Relaxed structures from a DFT study of O on C's site at the coherent twin boundary on (111) in SiC (F-43m)

They can include metastable forms and reference structures, such as a clean host or a free molecule. Learned potentials proposed many of the starting structures, and made any amorphous part.

A guest at one site (C167OSi168), relaxed in r2SCAN:
336
Lattice="9.2414 -5.3355 0 0 10.671 0 0 0 35.2273" pbc="T T T"
Si 1.54 8.025 -0.002
C 9.24 -5.315 1.874
C 4.621 -2.651 1.881
C 7.69 -2.639 1.855
C 3.081 0.02 1.874
C 6.154 0.021 1.874
C 9.24 0.022 1.875
C 1.54 2.691 1.857
C 4.631 2.697 1.856
C 7.7 2.684 1.881
C 3.082 5.357 1.875
C 6.167 5.356 1.874
C 1.54 8.032 1.895
Si 6.166 -3.539 2.507
Si 9.225 -3.525 2.464
Si 1.54 -0.854 2.52
Si 4.619 -0.873 2.509
Si 7.694 -0.865 2.497
Si 3.096 1.811 2.465
Si 6.155 1.797 2.507
Si 9.24 1.798 2.513
Si 1.54 4.467 2.496
Si 4.627 4.471 2.497
Si 7.703 4.463 2.509
Si 3.082 7.133 2.513
C 9.214 -3.511 4.331
C 3.108 1.824 4.331
C 6.177 -3.545 4.4
C 4.616 -0.88 4.397
C 7.689 -0.863 4.382
C 1.54 -0.818 4.448
C 6.144 1.791 4.4
C 1.54 4.464 4.384
C 4.632 4.473 4.382
C 7.705 4.456 4.397
C 0 7.132 4.399
C 3.08 7.132 4.399
Si 1.54 1.023 4.88
Si 7.727 -4.44 5.028
Si 3.082 -1.763 5.041
Si 6.161 -1.768 5.025
Si 9.226 -1.744 4.999
Si 4.594 0.895 5.028
Si 7.687 0.908 5.024
Si 3.096 3.592 4.999
Si 6.16 3.567 5.025
Si 9.239 3.572 5.041
Si 1.54 6.238 5.024
Si 4.635 6.244 5.024
O 1.539 1.452 6.497
C 7.816 -4.476 6.924
C 6.166 -1.794 6.911
C 9.211 -1.727 6.892
C 4.506 0.86 6.924
C 7.655 0.883 6.91
C 6.155 3.542 6.911
C 9.23 3.489 6.915
C 3.111 3.609 6.892
C 1.54 6.206 6.911
C 4.667 6.219 6.91
C 3.092 8.824 6.915
Si 7.722 -2.685 7.542
Si 6.107 -0.017 7.544
Si 9.211 0.02 7.541
Si 7.682 2.646 7.546
Si 4.6 2.65 7.542
Si 1.54 2.822 7.466
Si 6.215 5.319 7.544
Si 3.11 5.355 7.541
Si 1.54 7.965 7.544
Si 4.64 7.982 7.546
Si 2.943 -0.132 7.642
Si 0.138 10.54 7.641
C 7.702 -2.692 9.435
C 6.155 -0.022 9.438
C 9.239 -0.018 9.433
C 1.54 2.623 9.359
C 4.62 2.643 9.435
C 7.698 2.642 9.44
C 3.083 5.317 9.433
C 6.167 5.314 9.438
C 1.54 7.981 9.441
C 4.624 7.977 9.44
C 3.094 -0.041 9.505
C 9.228 5.295 9.504
Si 0 3.53 10.042
Si 3.081 3.53 10.042
Si 6.16 -1.8 10.063
Si 1.54 0.854 10.069
Si 4.626 0.866 10.079
Si 7.696 0.866 10.064
Si 6.162 3.535 10.063
Si 9.237 3.519 10.088
Si 1.54 6.203 10.064
Si 4.626 6.201 10.064
Si 7.696 6.201 10.079
Si 3.086 8.855 10.088
C 0.006 3.534 11.935
C 3.075 3.534 11.935
C 6.161 -1.798 11.951
C 1.54 0.879 11.957
C 4.625 0.874 11.963
C 7.701 0.869 11.952
C 6.161 3.538 11.951
C 1.54 6.203 11.951
C 4.621 6.204 11.952
C 7.697 6.21 11.962
C 0 8.866 11.967
C 3.081 8.865 11.967
Si 4.622 -0.907 12.583
Si 7.704 -0.91 12.573
Si -0.001 1.761 12.581
Si 3.081 1.761 12.581
Si 6.164 1.761 12.585
Si 1.54 4.425 12.573
Si 4.619 4.425 12.573
Si 7.7 4.428 12.583
Si 0.001 7.09 12.586
Si 3.08 7.09 12.586
Si 6.159 7.096 12.585
Si 1.54 9.764 12.583
C 4.622 -0.905 14.47
C 7.704 -0.907 14.462
C -0.001 1.765 14.468
C 3.082 1.765 14.468
C 6.164 1.764 14.47
C 1.54 4.428 14.462
C 4.619 4.428 14.462
C 7.7 4.431 14.47
C 0.001 7.095 14.471
C 3.08 7.095 14.471
C 6.158 7.099 14.47
C 1.54 9.768 14.469
Si 7.7 -2.683 15.095
Si 3.081 -0.014 15.095
Si 6.163 -0.016 15.093
Si 1.54 2.652 15.094
Si 4.622 2.652 15.095
Si 7.703 2.653 15.097
Si 0.001 5.318 15.094
Si 3.08 5.318 15.094
Si 6.159 5.32 15.093
Si 1.54 7.988 15.096
Si 4.62 7.988 15.097
Si 0 10.657 15.095
C 7.701 -2.679 16.982
C 3.081 -0.011 16.982
C 6.162 -0.012 16.981
C 1.54 2.656 16.981
C 4.621 2.656 16.982
C 7.702 2.656 16.983
C 0.001 5.322 16.981
C 3.08 5.322 16.981
C 6.16 5.323 16.981
C 1.54 7.992 16.982
C 4.62 7.992 16.983
C 0 10.66 16.982
Si 6.161 -1.79 17.609
Si 1.54 0.878 17.609
Si 4.622 0.878 17.608
Si 7.702 0.878 17.609
Si 0 3.545 17.609
Si 3.081 3.545 17.609
Si 6.161 3.546 17.609
Si 1.54 6.213 17.608
Si 4.62 6.213 17.609
Si 7.701 6.214 17.608
Si 0 8.882 17.609
Si 3.08 8.882 17.609
C 6.161 -1.786 19.496
C 1.54 0.882 19.496
C 4.621 0.882 19.495
C 7.702 0.881 19.496
C 0 3.549 19.496
C 3.081 3.549 19.496
C 6.161 3.549 19.496
C 1.54 6.217 19.495
C 4.621 6.217 19.496
C 7.701 6.217 19.495
C 0 8.885 19.496
C 3.081 8.885 19.496
Si 4.621 -0.896 20.123
Si 7.701 -0.896 20.123
Si 0 1.771 20.123
Si 3.081 1.771 20.123
Si 6.161 1.771 20.123
Si 1.54 4.439 20.123
Si 4.621 4.439 20.123
Si 7.701 4.439 20.123
Si 0 7.107 20.123
Si 3.081 7.107 20.123
Si 6.161 7.107 20.123
Si 1.54 9.775 20.123
C 4.621 -0.893 22.01
C 7.701 -0.893 22.01
C 0 1.775 22.01
C 3.081 1.775 22.01
C 6.161 1.775 22.01
C 1.54 4.443 22.01
C 4.621 4.443 22.01
C 7.701 4.443 22.01
C 0 7.111 22.01
C 3.081 7.111 22.01
C 6.161 7.111 22.01
C 1.54 9.778 22.01
Si 7.701 -2.671 22.636
Si 3.081 -0.003 22.636
Si 6.161 -0.003 22.636
Si 1.54 2.665 22.636
Si 4.621 2.665 22.636
Si 7.701 2.665 22.636
Si 0 5.333 22.636
Si 3.081 5.333 22.636
Si 6.161 5.333 22.636
Si 1.54 8.001 22.636
Si 4.621 8.001 22.636
Si 0 10.668 22.636
C 4.621 -2.667 24.522
C 7.701 -2.667 24.522
C 0 0.001 24.523
C 3.081 0.001 24.523
C 6.161 0.001 24.523
C 1.54 2.669 24.522
C 4.621 2.669 24.522
C 7.701 2.669 24.522
C 0 5.336 24.522
C 3.081 5.336 24.522
C 6.161 5.336 24.523
C 1.54 8.004 24.523
Si 7.701 -4.445 25.154
Si 3.08 -1.777 25.154
Si 6.161 -1.777 25.154
Si 1.54 0.891 25.154
Si 4.621 0.891 25.154
Si 7.701 0.891 25.154
Si 0 3.559 25.154
Si 3.081 3.559 25.154
Si 6.161 3.559 25.154
Si 1.54 6.226 25.154
Si 4.621 6.226 25.154
Si 0 8.894 25.154
C 7.701 -4.441 27.046
C 3.08 -1.773 27.046
C 6.161 -1.773 27.046
C 1.54 0.895 27.046
C 4.62 0.895 27.046
C 7.701 0.895 27.046
C 0 3.563 27.046
C 3.081 3.563 27.046
C 6.161 3.562 27.046
C 1.54 6.23 27.046
C 4.621 6.23 27.046
C 0 8.898 27.046
Si 4.621 -2.662 27.672
Si 7.701 -2.662 27.671
Si 0 0.006 27.671
Si 3.08 0.006 27.671
Si 6.161 0.006 27.671
Si 1.54 2.674 27.671
Si 4.621 2.674 27.671
Si 7.701 2.674 27.672
Si 0 5.342 27.672
Si 3.081 5.342 27.672
Si 6.161 5.342 27.671
Si 1.54 8.009 27.672
C 4.62 -2.658 29.558
C 7.701 -2.658 29.558
C 0.001 0.01 29.558
C 3.08 0.01 29.558
C 6.16 0.01 29.557
C 1.54 2.678 29.558
C 4.621 2.678 29.558
C 7.701 2.677 29.558
C 0 5.346 29.558
C 3.081 5.346 29.558
C 6.162 5.345 29.557
C 1.54 8.013 29.559
Si 6.161 -3.547 30.185
Si 1.54 -0.879 30.186
Si 4.62 -0.879 30.185
Si 7.7 -0.878 30.185
Si 0 1.789 30.185
Si 3.08 1.789 30.185
Si 6.161 1.789 30.185
Si 1.54 4.458 30.185
Si 4.621 4.457 30.185
Si 7.702 4.457 30.185
Si 0 7.124 30.186
Si 3.08 7.124 30.186
C 6.161 -3.543 32.072
C 1.54 -0.876 32.073
C 4.618 -0.875 32.071
C 7.699 -0.875 32.071
C 0 1.793 32.071
C 3.08 1.793 32.071
C 6.161 1.792 32.072
C 1.54 4.462 32.072
C 4.622 4.461 32.071
C 7.703 4.46 32.071
C 0 7.128 32.074
C 3.081 7.128 32.074
Si 7.702 -4.432 32.698
Si 3.08 -1.765 32.702
Si 6.158 -1.763 32.697
Si 9.24 -1.762 32.696
Si 1.54 0.903 32.698
Si 4.619 0.904 32.698
Si 7.7 0.904 32.7
Si 3.081 3.573 32.696
Si 6.163 3.572 32.697
Si 1.54 6.241 32.703
Si 4.622 6.239 32.7
Si 0 8.906 32.702
C 7.703 -4.428 34.585
C 3.08 -1.763 34.591
C 6.156 -1.759 34.582
C 9.239 -1.758 34.581
C 1.54 0.906 34.585
C 4.619 0.908 34.585
C 7.699 0.907 34.588
C 3.082 3.577 34.581
C 6.166 3.577 34.582
C 1.54 6.246 34.593
C 4.622 6.242 34.588
C 0 8.908 34.59
Si 4.621 -2.651 35.218
Si 7.695 -2.645 35.203
Si 0.001 0.016 35.213
Si 3.079 0.016 35.213
Si 6.157 0.019 35.214
Si 9.24 0.019 35.215
Si 1.54 2.689 35.203
Si 4.626 2.69 35.203
Si 7.7 2.684 35.218
Si 3.081 5.355 35.215
Si 6.164 5.354 35.214

A guest at one site (C167OSi168), relaxed in r2SCAN:
336
Lattice="9.2414 -5.3355 0 0 10.671 0 0 0 35.2273" pbc="T T T"
Si 7.732 -2.685 0.007
C 4.649 -2.684 1.878
C 7.743 -2.691 1.906
C 0.028 -0.015 1.884
C 3.108 -0.015 1.869
C 6.19 -0.016 1.878
C 1.567 2.652 1.884
C 4.657 2.655 1.861
C 7.732 2.659 1.873
C 0.024 5.323 1.882
C 3.104 5.314 1.873
C 6.184 5.322 1.882
C 1.57 7.979 1.861
Si 6.19 -3.572 2.514
Si 4.646 -0.904 2.501
Si 7.729 -0.906 2.514
Si 3.117 1.769 2.485
Si 6.195 1.768 2.494
Si 1.563 4.431 2.508
Si 4.643 4.427 2.503
Si 7.726 4.435 2.508
Si 0.028 7.105 2.503
Si 3.107 7.091 2.494
Si 1.567 9.756 2.485
Si 0.053 1.749 2.553
C 6.19 -3.57 4.402
C 4.641 -0.9 4.389
C 7.728 -0.907 4.402
C 3.152 1.784 4.352
C 6.206 1.772 4.377
C 1.556 4.433 4.398
C 4.637 4.426 4.397
C 7.721 4.44 4.398
C 0.026 7.111 4.397
C 3.109 7.079 4.377
C 1.572 9.717 4.351
C 0.094 1.725 4.48
Si 7.733 -4.459 5.042
Si 6.179 -1.788 5.021
Si 1.741 0.774 5.039
Si 4.672 0.892 4.998
Si 7.731 0.884 5.018
Si 0.028 3.536 5.042
Si 3.088 3.536 5.014
Si 6.179 3.547 5.018
Si 1.558 6.215 5.018
Si 4.641 6.202 5.018
Si 3.104 8.848 4.998
Si 0.023 8.897 5.014
C 6.148 -1.771 6.908
C 9.194 -1.716 6.926
C 4.683 0.906 6.879
C 7.708 0.927 6.906
C 3.02 3.501 6.915
C 6.144 3.563 6.908
C 1.527 6.238 6.908
C 4.592 6.201 6.906
C 7.624 6.235 6.926
C 3.098 8.831 6.879
C 0.018 8.974 6.915
Si 3.125 -0.025 7.318
O 1.025 1.187 7.289
Si 6.172 0.013 7.538
Si 9.22 0.045 7.546
Si 4.604 2.66 7.538
Si 7.693 2.7 7.543
Si 3.049 5.328 7.543
Si 6.111 5.333 7.546
Si 1.539 8.022 7.538
Si 4.615 7.988 7.538
Si 7.668 -2.648 7.553
Si 1.427 2.779 7.641
Si 9.089 5.379 7.641
C 3.026 0.032 9.315
C 4.598 -2.653 9.428
C 7.678 -2.654 9.447
C 6.137 0.013 9.428
C 9.213 0.025 9.441
C 4.593 2.684 9.429
C 7.676 2.684 9.436
C 6.125 5.348 9.441
C 3.054 5.35 9.436
C 1.513 8.02 9.429
C 1.51 2.718 9.486
C 9.183 5.337 9.486
Si 3.051 -1.743 10.017
Si 1.512 0.906 10.04
Si 4.576 0.898 10.017
Si 6.133 -1.762 10.061
Si 9.204 -1.746 10.089
Si 7.671 0.907 10.063
Si 3.064 3.581 10.08
Si 6.132 3.57 10.062
Si 9.212 3.56 10.08
Si 1.515 6.244 10.062
Si 4.591 6.243 10.063
Si 7.655 6.242 10.089
C 3.056 -1.753 11.92
C 6.136 -1.763 11.948
C 1.519 0.902 11.934
C 4.587 0.899 11.92
C 7.674 0.904 11.949
C 6.136 3.57 11.948
C 1.517 6.241 11.948
C 4.595 6.242 11.949
C 9.213 -1.759 11.964
C 3.063 3.575 11.959
C 9.217 3.564 11.959
C 7.67 6.24 11.964
Si 6.133 -3.539 12.584
Si 9.219 -3.543 12.576
Si 1.519 -0.874 12.569
Si 4.593 -0.873 12.565
Si 7.672 -0.873 12.584
Si 3.057 1.79 12.569
Si 6.13 1.789 12.566
Si 9.216 1.789 12.582
Si 1.519 4.463 12.582
Si 4.6 4.464 12.582
Si 7.676 4.457 12.582
Si 3.056 7.137 12.566
C 6.14 -3.544 14.468
C 9.224 -3.546 14.463
C 1.522 -0.877 14.458
C 4.599 -0.876 14.456
C 7.679 -0.877 14.468
C 3.061 1.789 14.458
C 6.137 1.788 14.457
C 9.221 1.788 14.466
C 1.522 4.46 14.466
C 4.603 4.46 14.466
C 7.681 4.457 14.466
C 3.06 7.131 14.457
Si 9.224 -5.325 15.09
Si 4.6 -2.653 15.09
Si 7.683 -2.656 15.092
Si 3.061 0.012 15.088
Si 6.139 0.011 15.09
Si 9.222 0.011 15.095
Si 1.523 2.679 15.09
Si 4.601 2.679 15.089
Si 7.679 2.677 15.09
Si 6.143 5.348 15.095
Si 3.062 5.351 15.09
Si 1.521 8.016 15.089
C 9.227 -5.327 16.977
C 4.605 -2.657 16.977
C 7.687 -2.659 16.978
C 3.066 0.009 16.976
C 6.145 0.009 16.977
C 9.227 0.008 16.98
C 1.526 2.677 16.977
C 4.606 2.677 16.976
C 7.685 2.675 16.977
C 3.066 5.347 16.977
C 6.147 5.345 16.98
C 1.525 8.013 16.976
Si 7.688 -4.438 17.607
Si 3.066 -1.769 17.605
Si 6.147 -1.77 17.605
Si 9.228 -1.771 17.607
Si 1.527 0.898 17.605
Si 4.606 0.898 17.605
Si 7.686 0.897 17.606
Si 3.067 3.566 17.605
Si 6.147 3.565 17.606
Si 9.227 3.565 17.605
Si 1.526 6.234 17.606
Si 4.607 6.235 17.606
C 7.692 -4.44 19.493
C 3.071 -1.772 19.492
C 6.152 -1.773 19.492
C 9.232 -1.773 19.493
C 1.531 0.895 19.492
C 4.611 0.895 19.492
C 7.691 0.895 19.493
C 3.071 3.563 19.492
C 6.151 3.563 19.493
C 9.232 3.563 19.492
C 1.531 6.231 19.493
C 4.611 6.231 19.493
Si 6.153 -3.552 20.121
Si 9.233 -3.552 20.121
Si 1.532 -0.884 20.12
Si 4.612 -0.884 20.12
Si 7.693 -0.884 20.121
Si 3.072 1.784 20.12
Si 6.152 1.784 20.121
Si 9.233 1.784 20.12
Si 1.532 4.452 20.121
Si 4.612 4.452 20.12
Si 7.693 4.451 20.121
Si 3.072 7.12 20.121
C 6.157 -3.554 22.008
C 9.238 -3.554 22.008
C 1.536 -0.887 22.007
C 4.617 -0.886 22.007
C 7.697 -0.887 22.008
C 3.077 1.781 22.007
C 6.157 1.781 22.008
C 9.237 1.781 22.008
C 1.537 4.449 22.008
C 4.617 4.449 22.008
C 7.697 4.449 22.008
C 3.077 7.117 22.008
Si 9.238 -5.333 22.635
Si 4.618 -2.665 22.635
Si 7.698 -2.666 22.635
Si 3.077 0.002 22.635
Si 6.158 0.002 22.635
Si 9.238 0.002 22.635
Si 1.537 2.67 22.635
Si 4.618 2.67 22.635
Si 7.698 2.67 22.635
Si 3.078 5.338 22.635
Si 6.158 5.338 22.635
Si 1.537 8.006 22.635
C 4.622 -2.668 24.522
C 7.703 -2.668 24.522
C 0.002 0 24.522
C 3.082 0 24.521
C 6.163 0 24.522
C 1.542 2.667 24.522
C 4.622 2.667 24.522
C 7.703 2.667 24.522
C 0.002 5.335 24.522
C 3.082 5.335 24.522
C 6.163 5.335 24.522
C 1.542 8.003 24.522
Si 7.704 -4.447 25.155
Si 3.083 -1.779 25.154
Si 6.164 -1.779 25.155
Si 1.543 0.888 25.154
Si 4.623 0.888 25.154
Si 7.704 0.888 25.154
Si 0.003 3.556 25.155
Si 3.083 3.556 25.154
Si 6.163 3.556 25.154
Si 1.543 6.224 25.154
Si 4.623 6.224 25.154
Si 0.003 8.892 25.154
C 7.709 -4.45 27.047
C 3.088 -1.782 27.046
C 6.169 -1.782 27.047
C 1.548 0.885 27.046
C 4.628 0.885 27.046
C 7.709 0.886 27.046
C 0.007 3.553 27.047
C 3.088 3.553 27.046
C 6.168 3.553 27.046
C 1.548 6.221 27.046
C 4.628 6.221 27.047
C 0.008 8.889 27.046
Si 4.629 -2.672 27.673
Si 7.709 -2.672 27.673
Si 0.009 -0.004 27.673
Si 3.089 -0.005 27.673
Si 6.169 -0.004 27.673
Si 1.548 2.663 27.673
Si 4.629 2.663 27.673
Si 7.71 2.664 27.673
Si 0.008 5.331 27.673
Si 3.089 5.331 27.673
Si 6.169 5.331 27.673
Si 1.549 7.999 27.673
C 4.634 -2.675 29.559
C 7.714 -2.675 29.56
C 0.013 -0.007 29.559
C 3.094 -0.008 29.559
C 6.174 -0.007 29.559
C 1.553 2.66 29.559
C 4.634 2.661 29.559
C 7.714 2.661 29.559
C 0.013 5.329 29.56
C 3.093 5.328 29.559
C 6.174 5.329 29.56
C 1.553 7.996 29.559
Si 6.175 -3.565 30.189
Si 1.555 -0.897 30.187
Si 4.636 -0.898 30.188
Si 7.715 -0.897 30.189
Si 0.014 1.771 30.189
Si 3.094 1.77 30.187
Si 6.175 1.771 30.187
Si 1.554 4.438 30.187
Si 4.634 4.439 30.187
Si 7.715 4.44 30.187
Si 0.014 7.107 30.187
Si 3.094 7.106 30.187
C 6.179 -3.567 32.077
C 1.56 -0.899 32.074
C 4.642 -0.901 32.076
C 7.72 -0.899 32.077
C 0.018 1.769 32.076
C 3.099 1.767 32.074
C 6.18 1.769 32.074
C 1.557 4.435 32.074
C 4.638 4.436 32.074
C 7.72 4.438 32.074
C 0.018 7.105 32.074
C 3.098 7.103 32.074
Si 7.72 -4.456 32.706
Si 3.101 -1.79 32.701
Si 6.183 -1.791 32.707
Si 1.559 0.879 32.703
Si 4.641 0.878 32.701
Si 7.721 0.88 32.703
Si 0.019 3.546 32.706
Si 3.098 3.545 32.702
Si 6.181 3.548 32.7
Si 1.559 6.212 32.7
Si 4.639 6.214 32.703
Si 0.02 8.884 32.702
C 7.724 -4.459 34.595
C 3.106 -1.793 34.586
C 6.19 -1.795 34.598
C 1.563 0.877 34.59
C 4.646 0.875 34.586
C 7.725 0.878 34.59
C 0.023 3.544 34.595
C 3.102 3.541 34.588
C 6.187 3.547 34.585
C 1.562 6.208 34.585
C 4.643 6.211 34.59
C 0.025 8.882 34.588
Si 4.646 -2.682 35.219
Si 0.024 -0.011 35.222
Si 3.106 -0.014 35.213
Si 6.186 -0.014 35.219
Si 1.562 2.653 35.222
Si 4.649 2.656 35.208
Si 7.727 2.658 35.214
Si 0.023 5.323 35.22
Si 3.102 5.318 35.214
Si 6.183 5.323 35.22
Si 1.565 7.986 35.208
